Relaxed crystal structures

W2Si (P4/nmm), relaxed in r2SCAN:
{"group": "P4/nmm", "origin": 2, "cell": {"a": 3.185, "c": 8.676}, "sites": [["W", "2c", 0.25, 0.25, 0.089], ["W", "2c", 0.25, 0.25, 0.7259], ["Si", "2c", 0.25, 0.25, 0.4199]]}

W2ReSi (P4/nmm), relaxed in r2SCAN:
{"group": "P4/nmm", "origin": 2, "cell": {"a": 3.149, "c": 11.825}, "sites": [["W", "2c", 0.25, 0.25, 0.0682], ["W", "2c", 0.25, 0.25, 0.804], ["Re", "2c", 0.25, 0.25, 0.3426], ["Si", "2c", 0.25, 0.25, 0.559]]}

W5ReSi (P4/nmm), relaxed in r2SCAN:
{"group": "P4/nmm", "origin": 2, "cell": {"a": 3.158, "c": 21.329}, "sites": [["W", "2c", 0.25, 0.25, 0.0376], ["W", "2c", 0.25, 0.25, 0.8884], ["W", "2c", 0.25, 0.25, 0.1862], ["W", "2c", 0.25, 0.25, 0.7394], ["W", "2c", 0.25, 0.25, 0.3322], ["Re", "2c", 0.25, 0.25, 0.5873], ["Si", "2c", 0.25, 0.25, 0.4673]]}

W5OsSi2 (P4mm), relaxed in LDA:
{"group": "P4mm", "cell": {"a": 3.129, "c": 11.756}, "sites": [["Os", "1a", 0, 0, 0], ["Si", "1b", 0.5, 0.5, 0.099], ["Si", "1a", 0, 0, 0.217], ["W", "1b", 0.5, 0.5, 0.3183], ["W", "1a", 0, 0, 0.4616], ["W", "1b", 0.5, 0.5, 0.5904], ["W", "1a", 0, 0, 0.724], ["W", "1b", 0.5, 0.5, 0.8499]]}

W10Re2GeSi (Pmma), relaxed in r2SCAN:
{"group": "Pmma", "cell": {"a": 4.483, "b": 4.482, "c": 21.391}, "sites": [["W", "2e", 0.25, 0, 0.0373], ["W", "2f", 0.25, 0.5, 0.9626], ["W", "2e", 0.25, 0, 0.889], ["W", "2f", 0.25, 0.5, 0.1109], ["W", "2e", 0.25, 0, 0.1851], ["W", "2f", 0.25, 0.5, 0.8148], ["W", "2e", 0.25, 0, 0.7408], ["W", "2f", 0.25, 0.5, 0.2589], ["W", "2e", 0.25, 0, 0.3302], ["W", "2f", 0.25, 0.5, 0.6698], ["Re", "2e", 0.25, 0, 0.5893], ["Re", "2f", 0.25, 0.5, 0.4088], ["Si", "2e", 0.25, 0, 0.4648], ["Ge", "2f", 0.25, 0.5, 0.5338]]}

W7ReSi4 (P4/mmm), relaxed in r2SCAN:
{"group": "P4/mmm", "cell": {"a": 3.176, "c": 17.313}, "sites": [["Re", "1a", 0, 0, 0], ["Si", "2h", 0.5, 0.5, 0.0757], ["Si", "2g", 0, 0, 0.1548], ["W", "2h", 0.5, 0.5, 0.2228], ["W", "2g", 0, 0, 0.32], ["W", "2h", 0.5, 0.5, 0.4088], ["W", "1b", 0, 0, 0.5]]}

W7ReSi4 (C2), relaxed in r2SCAN:
{"group": "C2", "cell": {"a": 4.846, "b": 16.807, "c": 4.85, "beta": 119.71}, "sites": [["W", "2a", 0, 0, 0], ["W", "2a", 0, 0.1598, 0], ["W", "2b", 0, 0.2542, 0.5], ["W", "4c", 0.172, 0.8298, 0.8439], ["W", "4c", 0.1726, 0.5805, 0.3438], ["Re", "2b", 0, 0.4136, 0.5], ["Si", "2a", 0, 0.4559, 0], ["Si", "2a", 0, 0.7041, 0], ["Si", "2b", 0, 0.7064, 0.5], ["Si", "2b", 0, 0.9535, 0.5]]}

W7ReSi4 (P4mm), relaxed in r2SCAN:
{"group": "P4mm", "cell": {"a": 3.176, "c": 17.299}, "sites": [["W", "1a", 0, 0, 0], ["Si", "1b", 0.5, 0.5, 0.0734], ["Si", "1a", 0, 0, 0.1524], ["Re", "1b", 0.5, 0.5, 0.2207], ["W", "1a", 0, 0, 0.3187], ["W", "1b", 0.5, 0.5, 0.4061], ["W", "1a", 0, 0, 0.4984], ["W", "1b", 0.5, 0.5, 0.5886], ["W", "1a", 0, 0, 0.6791], ["W", "1b", 0.5, 0.5, 0.7732], ["Si", "1a", 0, 0, 0.845], ["Si", "1b", 0.5, 0.5, 0.9236]]}
